Relaxed structures from a DFT study of Pd on Os's site at the I2 stacking fault on (0001) in Os (P63/mmc)

They can include metastable forms and reference structures, such as a clean host or a free molecule. Learned potentials proposed many of the starting structures, and made any amorphous part.

A guest at one site (Os143Pd), relaxed in r2SCAN:
144
Lattice="8.2144 -4.7426 0 0 9.4852 0 -1.3691 -0.7904 25.9871" pbc="T T T"
Os 6.845 -3.953 2.113
Os 2.737 -1.581 2.111
Os 5.476 -1.582 2.116
Os 1.368 0.79 2.123
Os 4.106 0.789 2.112
Os 6.844 0.79 2.115
Os 0 3.161 2.111
Os 2.737 3.161 2.112
Os 5.475 3.161 2.114
Os 1.368 5.533 2.116
Os 4.106 5.532 2.115
Os -0.001 7.905 2.113
Os 4.107 -2.371 4.274
Os 6.844 -2.372 4.279
Os -0.002 -0.001 4.272
Os 2.739 -0.001 4.273
Os 5.475 -0.001 4.273
Os 1.368 2.373 4.273
Os 4.107 2.371 4.279
Os 6.844 2.371 4.274
Os 0 4.742 4.274
Os 2.737 4.742 4.273
Os 5.475 4.741 4.274
Os 1.368 7.113 4.279
Os 6.846 -3.956 6.439
Os 2.741 -1.578 6.438
Os 5.48 -1.583 6.449
Os 1.369 0.79 6.434
Os 4.106 0.787 6.44
Os 6.845 0.791 6.442
Os 0.004 3.162 6.438
Os 2.734 3.163 6.44
Os 5.473 3.16 6.447
Os 1.369 5.537 6.449
Os 4.107 5.533 6.442
Os -0.003 7.907 6.439
Os 4.11 -2.373 8.578
Os 6.858 -2.378 8.592
Os 0.001 0.001 8.566
Os 2.738 0.002 8.568
Os 5.481 0 8.577
Os 1.37 2.37 8.568
Os 4.097 2.365 8.591
Os 6.844 2.37 8.577
Os 0 4.746 8.578
Os 2.74 4.746 8.577
Os 5.474 4.742 8.577
Os 1.369 7.128 8.592
Os 6.794 -3.969 10.748
Os 2.771 -1.614 10.749
Os 5.469 -1.584 10.744
Os 4.149 0.774 10.749
Os 6.842 0.789 10.736
Os -0.012 3.206 10.749
Os 2.745 3.206 10.749
Os 5.475 3.161 10.743
Os 1.363 5.528 10.744
Os 4.104 5.53 10.736
Os -0.04 7.869 10.748
Pd 1.365 0.788 10.779
Os 5.493 -3.156 13.005
Os 1.373 -0.819 13.028
Os 4.096 -0.779 12.987
Os 6.853 -0.799 13.005
Os -0.023 1.598 13.028
Os 2.769 1.598 13.028
Os 5.469 1.585 13.005
Os 1.373 3.937 12.987
Os 4.107 3.943 13.005
Os 6.865 3.964 12.988
Os 0.013 6.335 13.005
Os 2.734 6.335 13.005
Os 4.109 -2.372 15.165
Os 6.844 -2.37 15.16
Os 0 0 15.162
Os 2.737 0 15.161
Os 5.476 -0.002 15.165
Os 1.368 2.37 15.161
Os 4.108 2.372 15.16
Os 6.842 2.371 15.165
Os 0 4.744 15.165
Os 2.736 4.744 15.165
Os 5.475 4.74 15.165
Os 1.369 7.112 15.16
Os 5.476 -3.163 17.306
Os 1.369 -0.79 17.305
Os 4.107 -0.79 17.299
Os 6.846 -0.789 17.305
Os 0.001 1.58 17.305
Os 2.737 1.58 17.305
Os 5.477 1.579 17.305
Os 1.369 3.952 17.299
Os 4.106 3.953 17.305
Os 6.846 3.952 17.3
Os -0.001 6.324 17.306
Os 2.739 6.324 17.305
Os 4.108 -2.371 19.474
Os 6.846 -2.371 19.469
Os 0.001 0 19.475
Os 2.739 0 19.473
Os 5.477 0 19.474
Os 1.37 2.372 19.473
Os 4.108 2.372 19.469
Os 6.846 2.372 19.473
Os 0.001 4.743 19.474
Os 2.738 4.743 19.474
Os 5.477 4.743 19.473
Os 1.37 7.114 19.469
Os 5.478 -3.162 21.632
Os 1.37 -0.79 21.632
Os 4.108 -0.79 21.629
Os 6.847 -0.79 21.631
Os 0.001 1.581 21.632
Os 2.739 1.581 21.633
Os 5.477 1.581 21.631
Os 1.37 3.953 21.629
Os 4.108 3.953 21.631
Os 6.847 3.953 21.629
Os 0.001 6.325 21.632
Os 2.739 6.324 21.631
Os 4.108 -2.371 23.788
Os 6.846 -2.371 23.784
Os 0 0 23.791
Os 2.739 0 23.786
Os 5.476 0 23.787
Os 1.369 2.372 23.786
Os 4.107 2.371 23.785
Os 6.845 2.371 23.786
Os 0 4.743 23.788
Os 2.738 4.743 23.787
Os 5.476 4.742 23.786
Os 1.369 7.114 23.784
Os 5.476 -3.162 25.948
Os 1.369 -0.79 25.944
Os 4.107 -0.79 25.946
Os 6.845 -0.79 25.947
Os 0 1.581 25.944
Os 2.738 1.581 25.949
Os 5.476 1.581 25.947
Os 1.369 3.952 25.946
Os 4.107 3.952 25.947
Os 6.846 3.952 25.943
Os 0 6.324 25.948
Os 2.738 6.323 25.947

A guest at one site (Os143Pd), relaxed in r2SCAN:
144
Lattice="8.2144 -4.7426 0 0 9.4852 0 -1.3691 -0.7904 25.9871" pbc="T T T"
Os 6.843 -3.952 2.112
Os 2.737 -1.581 2.12
Os 5.476 -1.582 2.115
Os 1.37 0.791 2.111
Os 4.106 0.791 2.114
Os 6.845 0.79 2.113
Os -0.001 3.16 2.12
Os 2.738 3.161 2.114
Os 5.476 3.162 2.12
Os 1.368 5.533 2.115
Os 4.107 5.533 2.113
Os -0.001 7.902 2.112
Os 4.104 -2.37 4.279
Os 6.841 -2.371 4.271
Os -0.001 0 4.272
Os 2.74 0.003 4.272
Os 5.476 0 4.274
Os 1.373 2.371 4.272
Os 4.109 2.372 4.279
Os 6.847 2.367 4.272
Os -0.001 4.739 4.279
Os 2.737 4.742 4.274
Os 5.473 4.746 4.272
Os 1.367 7.11 4.271
Os 6.842 -3.951 6.408
Os 2.731 -1.576 6.445
Os 5.474 -1.577 6.441
Os 1.373 0.793 6.408
Os 4.112 0.791 6.441
Os 6.843 0.787 6.442
Os 0.001 3.154 6.445
Os 2.741 3.166 6.441
Os 5.484 3.166 6.445
Os 1.371 5.529 6.441
Os 4.103 5.533 6.442
Os -0.001 7.902 6.408
Os 4.107 -2.369 8.583
Os 6.837 -2.364 8.583
Pd 0 0 8.603
Os 2.749 0.005 8.583
Os 5.478 0.001 8.585
Os 1.378 2.378 8.583
Os 4.11 2.373 8.582
Os 6.845 2.362 8.584
Os 0.001 4.741 8.583
Os 2.739 4.743 8.585
Os 5.468 4.747 8.584
Os 1.371 7.103 8.583
Os 2.724 -1.58 10.732
Os 5.473 -1.597 10.75
Os 4.094 0.798 10.75
Os -0.006 3.149 10.732
Os 2.738 3.146 10.75
Os 5.477 3.162 10.732
Os 1.353 5.538 10.75
Os 6.798 -3.927 10.795
Os 1.416 0.817 10.796
Os 6.855 0.794 10.751
Os 4.115 5.54 10.751
Os -0.002 7.85 10.795
Os 5.485 -3.168 12.987
Os 1.362 -0.78 13
Os 4.124 -0.785 13.005
Os 6.842 -0.776 13.005
Os 0.005 1.57 13
Os 2.727 1.574 12.987
Os 5.477 1.57 13.003
Os 1.382 3.964 13.005
Os 4.099 3.958 13.003
Os 6.86 3.961 13.004
Os -0.001 6.334 12.987
Os 2.749 6.313 13.005
Os 4.101 -2.369 15.168
Os 6.843 -2.371 15.166
Os -0.001 0 15.168
Os 2.738 -0.001 15.165
Os 5.475 0 15.159
Os 1.368 2.372 15.165
Os 4.111 2.373 15.169
Os 6.844 2.37 15.165
Os -0.001 4.736 15.168
Os 2.737 4.742 15.159
Os 5.474 4.742 15.165
Os 1.368 7.111 15.166
Os 5.476 -3.161 17.3
Os 1.369 -0.791 17.304
Os 4.107 -0.791 17.307
Os 6.845 -0.791 17.307
Os -0.001 1.581 17.304
Os 2.739 1.582 17.3
Os 5.476 1.581 17.304
Os 1.368 3.952 17.307
Os 4.107 3.952 17.304
Os 6.844 3.952 17.307
Os 0 6.322 17.3
Os 2.738 6.323 17.307
Os 4.108 -2.372 19.472
Os 6.846 -2.371 19.474
Os 0 0 19.469
Os 2.738 0.001 19.471
Os 5.477 0.001 19.467
Os 1.37 2.371 19.471
Os 4.108 2.372 19.474
Os 6.845 2.372 19.47
Os 0 4.743 19.472
Os 2.739 4.743 19.467
Os 5.477 4.742 19.47
Os 1.37 7.115 19.474
Os 5.477 -3.162 21.629
Os 1.369 -0.789 21.631
Os 4.108 -0.79 21.632
Os 6.846 -0.79 21.632
Os 0.001 1.581 21.631
Os 2.738 1.581 21.63
Os 5.478 1.581 21.631
Os 1.37 3.953 21.632
Os 4.108 3.953 21.631
Os 6.847 3.953 21.638
Os 0 6.324 21.629
Os 2.739 6.323 21.632
Os 4.107 -2.371 23.787
Os 6.845 -2.371 23.788
Os 0.002 0.001 23.782
Os 2.738 0 23.786
Os 5.476 0 23.785
Os 1.369 2.371 23.786
Os 4.107 2.371 23.789
Os 6.845 2.37 23.784
Os 0 4.743 23.787
Os 2.738 4.742 23.785
Os 5.475 4.743 23.784
Os 1.369 7.113 23.788
Os 5.476 -3.162 25.942
Os 1.369 -0.789 25.942
Os 4.107 -0.791 25.946
Os 6.845 -0.791 25.947
Os 0.001 1.58 25.942
Os 2.738 1.581 25.946
Os 5.477 1.581 25.942
Os 1.369 3.952 25.946
Os 4.108 3.952 25.942
Os 6.846 3.952 25.949
Os 0 6.323 25.942
Os 2.738 6.324 25.947

A guest at one site (Os143Pd), relaxed in r2SCAN:
144
Lattice="8.2144 -4.7426 0 0 9.4852 0 -1.3691 -0.7904 25.9871" pbc="T T T"
Os 6.842 -3.956 2.114
Os 2.74 -1.582 2.114
Os 5.479 -1.583 2.118
Os 1.368 0.79 2.11
Os 4.109 0.787 2.114
Os 6.845 0.79 2.113
Os 0.001 3.164 2.114
Os 2.736 3.165 2.114
Os 5.472 3.159 2.118
Os 1.368 5.536 2.118
Os 4.106 5.533 2.113
Os -0.004 7.904 2.114
Os -0.004 -0.002 4.243
Os 2.74 -0.002 4.242
Os 1.368 2.374 4.242
Os 4.11 -2.374 4.272
Os 6.85 -2.375 4.281
Os 5.48 -0.002 4.272
Os 4.102 2.368 4.28
Os 6.841 2.368 4.272
Os -0.001 4.747 4.272
Os 2.738 4.747 4.272
Os 5.471 4.74 4.272
Os 1.368 7.12 4.281
Os 6.829 -3.958 6.445
Os 2.753 -1.593 6.446
Os 5.476 -1.58 6.445
Pd 1.37 0.791 6.434
Os 4.125 0.785 6.445
Os 6.846 0.791 6.443
Os -0.003 3.181 6.446
Os 2.742 3.18 6.445
Os 5.477 3.162 6.445
Os 1.369 5.532 6.445
Os 4.107 5.533 6.443
Os -0.014 7.893 6.445
Os 4.114 -2.375 8.589
Os 6.85 -2.373 8.578
Os 0.004 0.002 8.614
Os 2.735 0.003 8.615
Os 5.484 -0.002 8.589
Os 1.37 2.367 8.615
Os 4.105 2.37 8.577
Os 6.841 2.367 8.589
Os 2.74 4.75 8.589
Os 5.47 4.741 8.589
Os 0 4.75 8.589
Os 1.37 7.119 8.578
Os 6.843 -3.966 10.745
Os 2.744 -1.576 10.746
Os 5.469 -1.581 10.744
Os 4.103 0.777 10.744
Os 6.84 0.787 10.749
Os 0.007 3.164 10.746
Os 2.724 3.165 10.744
Os 5.476 3.161 10.745
Os 1.366 5.527 10.744
Os 4.102 5.53 10.749
Os -0.013 7.909 10.745
Os 1.363 0.787 10.759
Os 5.485 -3.157 13.005
Os 1.375 -0.799 13.005
Os 4.109 -0.787 13.001
Os 6.849 -0.794 13.004
Os -0.005 1.59 13.005
Os 2.752 1.589 13.006
Os 5.477 1.588 13.005
Os 4.114 3.949 13.005
Os 1.372 3.952 13.001
Os 6.848 3.954 13.001
Os 0.009 6.328 13.005
Os 2.737 6.329 13.004
Os 4.107 -2.372 15.164
Os 6.844 -2.372 15.164
Os -0.001 -0.001 15.163
Os 2.738 -0.001 15.162
Os 5.475 -0.001 15.164
Os 1.368 2.371 15.162
Os 4.107 2.371 15.165
Os 6.844 2.371 15.163
Os -0.001 4.743 15.164
Os 2.737 4.742 15.164
Os 5.475 4.742 15.163
Os 1.368 7.113 15.164
Os 5.476 -3.163 17.303
Os 1.368 -0.79 17.303
Os 4.107 -0.791 17.302
Os 6.845 -0.79 17.303
Os 0 1.58 17.303
Os 2.737 1.58 17.303
Os 5.476 1.58 17.302
Os 1.369 3.952 17.302
Os 4.106 3.952 17.302
Os 6.846 3.952 17.301
Os -0.001 6.324 17.303
Os 2.738 6.323 17.303
Os 4.108 -2.371 19.472
Os 6.846 -2.371 19.47
Os 0 0 19.476
Os 2.739 0 19.471
Os 5.477 0 19.471
Os 1.37 2.372 19.471
Os 4.108 2.372 19.471
Os 6.845 2.372 19.471
Os 0.001 4.743 19.472
Os 2.738 4.743 19.471
Os 5.477 4.742 19.471
Os 1.37 7.115 19.47
Os 5.477 -3.162 21.631
Os 1.37 -0.79 21.63
Os 4.108 -0.79 21.631
Os 6.847 -0.79 21.631
Os 0.001 1.581 21.63
Os 2.739 1.581 21.631
Os 5.477 1.581 21.631
Os 1.37 3.953 21.631
Os 4.108 3.952 21.631
Os 6.846 3.953 21.63
Os 0.001 6.324 21.631
Os 2.739 6.324 21.631
Os 4.108 -2.371 23.786
Os 6.846 -2.371 23.782
Os 0 0 23.789
Os 2.738 -0.001 23.783
Os 5.476 0 23.785
Os 1.369 2.372 23.783
Os 4.107 2.371 23.785
Os 6.844 2.372 23.783
Os 0 4.743 23.786
Os 2.738 4.743 23.785
Os 5.476 4.742 23.783
Os 1.37 7.114 23.782
Os 5.477 -3.162 25.947
Os 1.371 -0.791 25.944
Os 4.107 -0.791 25.946
Os 6.846 -0.791 25.946
Os 0 1.583 25.944
Os 2.737 1.58 25.947
Os 5.476 1.581 25.946
Os 1.368 3.952 25.946
Os 4.107 3.952 25.946
Os 6.843 3.951 25.943
Os 0 6.325 25.947
Os 2.738 6.324 25.946

A guest at one site (Os143Pd), relaxed in r2SCAN:
144
Lattice="8.2144 -4.7426 0 0 9.4852 0 -1.3691 -0.7904 25.9871" pbc="T T T"
Os 6.83 -3.958 2.116
Os 2.749 -1.591 2.116
Os 5.475 -1.581 2.115
Pd 1.368 0.79 2.119
Os 4.121 0.785 2.116
Os 6.844 0.79 2.116
Os -0.003 3.177 2.116
Os 2.74 3.176 2.116
Os 5.476 3.162 2.115
Os 1.368 5.532 2.115
Os 4.106 5.532 2.116
Os -0.013 7.894 2.116
Os 4.11 -2.374 4.279
Os 6.851 -2.375 4.269
Os -0.005 -0.003 4.311
Os 2.742 -0.003 4.312
Os 5.479 -0.002 4.279
Os 1.369 2.376 4.312
Os 4.101 2.368 4.269
Os 6.841 2.368 4.279
Os -0.001 4.746 4.279
Os 2.738 4.746 4.279
Os 5.472 4.741 4.279
Os 1.369 7.12 4.269
Os 6.843 -3.954 6.448
Os 2.741 -1.582 6.448
Os 5.48 -1.583 6.441
Os 1.369 0.79 6.449
Os 4.11 0.789 6.448
Os 6.846 0.791 6.446
Os 0.001 3.165 6.448
Os 2.738 3.165 6.448
Os 5.473 3.16 6.442
Os 1.369 5.538 6.441
Os 4.108 5.533 6.446
Os -0.002 7.903 6.448
Os 4.109 -2.371 8.586
Os 6.846 -2.37 8.584
Os -0.001 -0.001 8.588
Os 2.741 -0.001 8.588
Os 5.477 0 8.586
Os 1.37 2.374 8.588
Os 4.108 2.372 8.583
Os 6.846 2.372 8.586
Os 0.001 4.744 8.586
Os 2.739 4.743 8.586
Os 5.478 4.743 8.586
Os 1.37 7.114 8.584
Os 5.473 -1.583 10.746
Os 1.364 0.788 10.744
Os 6.841 0.787 10.747
Os 5.472 3.159 10.747
Os 1.366 5.531 10.746
Os 4.102 5.53 10.747
Os 6.842 -3.957 10.751
Os 2.737 -1.582 10.751
Os 4.105 0.787 10.75
Os -0.002 3.161 10.751
Os 2.734 3.162 10.75
Os -0.006 7.904 10.751
Os 5.482 -3.161 13.001
Os 1.374 -0.791 13
Os 4.109 -0.787 13
Os 6.851 -0.79 13.001
Os 0.003 1.586 13
Os 2.742 1.583 13.003
Os 5.479 1.584 13
Os 1.372 3.952 13
Os 4.111 3.954 13
Os 6.848 3.954 12.998
Os 0.003 6.328 13.001
Os 2.741 6.328 13.001
Os 4.107 -2.372 15.162
Os 6.844 -2.372 15.161
Os -0.001 -0.001 15.166
Os 2.737 0 15.162
Os 5.476 -0.001 15.162
Os 1.368 2.371 15.162
Os 4.106 2.371 15.162
Os 6.844 2.371 15.162
Os -0.001 4.743 15.162
Os 2.737 4.742 15.162
Os 5.475 4.742 15.162
Os 1.368 7.113 15.161
Os 5.475 -3.162 17.303
Os 1.369 -0.79 17.299
Os 4.107 -0.791 17.301
Os 6.845 -0.79 17.302
Os 0 1.581 17.299
Os 2.738 1.581 17.302
Os 5.476 1.58 17.302
Os 1.369 3.952 17.301
Os 4.106 3.952 17.302
Os 6.845 3.952 17.3
Os -0.001 6.323 17.303
Os 2.738 6.323 17.302
Os 4.108 -2.371 19.47
Os 6.847 -2.371 19.466
Os 0 0 19.475
Os 2.739 0 19.466
Os 5.477 0 19.47
Os 1.369 2.372 19.466
Os 4.108 2.372 19.469
Os 6.845 2.372 19.467
Os 0.001 4.743 19.47
Os 2.739 4.743 19.47
Os 5.477 4.742 19.467
Os 1.37 7.115 19.466
Os 5.478 -3.162 21.633
Os 1.372 -0.791 21.628
Os 4.108 -0.79 21.629
Os 6.846 -0.79 21.629
Os 0.001 1.583 21.628
Os 2.738 1.581 21.633
Os 5.477 1.581 21.629
Os 1.37 3.953 21.629
Os 4.108 3.952 21.629
Os 6.844 3.952 21.628
Os 0.001 6.325 21.633
Os 2.739 6.324 21.629
Os 4.11 -2.373 23.79
Os 6.847 -2.368 23.783
Os 0 0 23.781
Os 2.741 -0.003 23.783
Os 5.476 0 23.785
Os 1.368 2.375 23.783
Os 4.104 2.37 23.789
Os 6.841 2.371 23.783
Os 0 4.746 23.79
Os 2.738 4.743 23.785
Os 5.474 4.739 23.783
Os 1.373 7.113 23.783
Os 1.372 -0.792 25.912
Os 4.112 -0.792 25.944
Os 6.845 -0.786 25.944
Os 0 1.584 25.912
Os 5.473 1.578 25.944
Os 1.37 3.957 25.944
Os 4.103 3.951 25.944
Os 6.842 3.95 25.912
Os 2.742 6.321 25.944
Os 5.482 -3.166 25.953
Os 2.732 1.577 25.952
Os 0 6.33 25.953

A guest at one site (Os143Pd), relaxed in r2SCAN:
144
Lattice="8.2144 -4.7426 0 0 9.4852 0 -1.3691 -0.7904 25.9871" pbc="T T T"
Os 6.842 -3.952 2.148
Os 2.732 -1.578 2.109
Os 5.471 -1.579 2.119
Os 1.371 0.791 2.148
Os 4.111 0.792 2.119
Os 6.844 0.785 2.119
Os 0 3.155 2.109
Os 2.742 3.164 2.119
Os 5.481 3.164 2.11
Os 1.368 5.528 2.119
Os 4.102 5.535 2.119
Os -0.001 7.901 2.148
Os 4.104 -2.37 4.273
Os 6.841 -2.372 4.279
Os 0 0 4.281
Os 2.74 0.003 4.278
Os 5.476 0 4.277
Os 1.373 2.371 4.278
Os 4.11 2.373 4.274
Os 6.847 2.367 4.278
Os -0.001 4.739 4.273
Os 2.738 4.742 4.277
Os 5.474 4.746 4.278
Os 1.367 7.111 4.279
Os 6.844 -3.951 6.447
Os 2.739 -1.581 6.443
Os 5.477 -1.581 6.445
Os 1.371 0.792 6.447
Os 4.108 0.79 6.446
Os 6.846 0.791 6.446
Os 0.001 3.162 6.443
Os 2.738 3.162 6.446
Os 5.477 3.162 6.444
Os 1.369 5.533 6.445
Os 4.108 5.534 6.446
Os 0 7.903 6.447
Os 4.108 -2.37 8.586
Os 6.846 -2.372 8.588
Os 0.001 0.001 8.581
Os 2.739 0.001 8.588
Os 5.477 0.001 8.585
Os 1.371 2.371 8.588
Os 4.108 2.372 8.586
Os 6.847 2.372 8.588
Os 0.001 4.743 8.586
Os 2.739 4.743 8.585
Os 5.478 4.744 8.588
Os 1.369 7.114 8.588
Os 6.841 -3.954 10.747
Os 2.734 -1.583 10.745
Os 5.473 -1.583 10.746
Os 1.366 0.789 10.749
Os 4.103 0.788 10.746
Os 6.841 0.789 10.746
Os -0.004 3.159 10.745
Os 2.734 3.16 10.746
Os 5.471 3.158 10.744
Os 1.366 5.531 10.746
Os 4.104 5.53 10.746
Os -0.004 7.901 10.747
Os 5.479 -3.161 13
Os 1.373 -0.786 13
Os 4.112 -0.787 13.001
Os 6.849 -0.787 13.002
Os 0.006 1.582 13
Os 2.74 1.582 13.001
Os 5.481 1.582 13.001
Os 1.374 3.955 13.001
Os 4.111 3.956 13.001
Os 6.85 3.955 13.006
Os 0.002 6.326 13
Os 2.743 6.325 13.002
Os 4.106 -2.372 15.162
Os 6.844 -2.371 15.162
Os -0.001 -0.001 15.159
Os 2.738 -0.001 15.162
Os 5.475 -0.001 15.161
Os 1.368 2.371 15.162
Os 4.107 2.371 15.163
Os 6.844 2.37 15.16
Os -0.001 4.742 15.162
Os 2.737 4.742 15.161
Os 5.475 4.742 15.16
Os 1.368 7.113 15.162
Os 5.476 -3.162 17.298
Os 1.368 -0.79 17.298
Os 4.107 -0.791 17.301
Os 6.845 -0.791 17.302
Os 0 1.58 17.298
Os 2.738 1.581 17.301
Os 5.476 1.58 17.299
Os 1.368 3.952 17.301
Os 4.107 3.952 17.299
Os 6.845 3.952 17.305
Os -0.001 6.323 17.298
Os 2.737 6.323 17.302
Os 4.108 -2.372 19.471
Os 6.846 -2.372 19.473
Os 0.003 0.002 19.467
Os 2.738 0.001 19.47
Os 5.477 0.001 19.47
Os 1.37 2.371 19.47
Os 4.109 2.372 19.473
Os 6.846 2.369 19.467
Os 0 4.743 19.471
Os 2.739 4.743 19.47
Os 5.475 4.744 19.467
Os 1.369 7.115 19.473
Os 5.475 -3.161 21.628
Os 1.371 -0.787 21.629
Os 4.108 -0.79 21.629
Os 6.846 -0.794 21.634
Os 0.004 1.581 21.629
Os 2.742 1.583 21.634
Os 5.479 1.579 21.629
Os 1.37 3.953 21.629
Os 4.106 3.955 21.629
Os 6.847 3.953 21.625
Os -0.001 6.322 21.628
Os 2.736 6.326 21.634
Os 4.103 -2.368 23.783
Os 6.845 -2.378 23.793
Os 0.003 0.002 23.754
Os 2.743 0.002 23.782
Os 5.476 -0.005 23.783
Os 1.373 2.375 23.782
Os 4.112 2.374 23.792
Os 6.845 2.369 23.754
Os 0 4.738 23.783
Os 2.734 4.744 23.783
Os 5.474 4.743 23.754
Os 1.363 7.117 23.793
Os 5.463 -3.15 25.947
Os 1.386 -0.785 25.947
Os 4.107 -0.79 25.948
Os 6.845 -0.79 25.947
Os 0.013 1.592 25.947
Os 2.738 1.581 25.948
Os 5.473 1.564 25.947
Os 1.369 3.952 25.948
Os 4.09 3.958 25.947
Pd 6.845 3.952 25.945
Os 0.003 6.306 25.947
Os 2.738 6.323 25.947
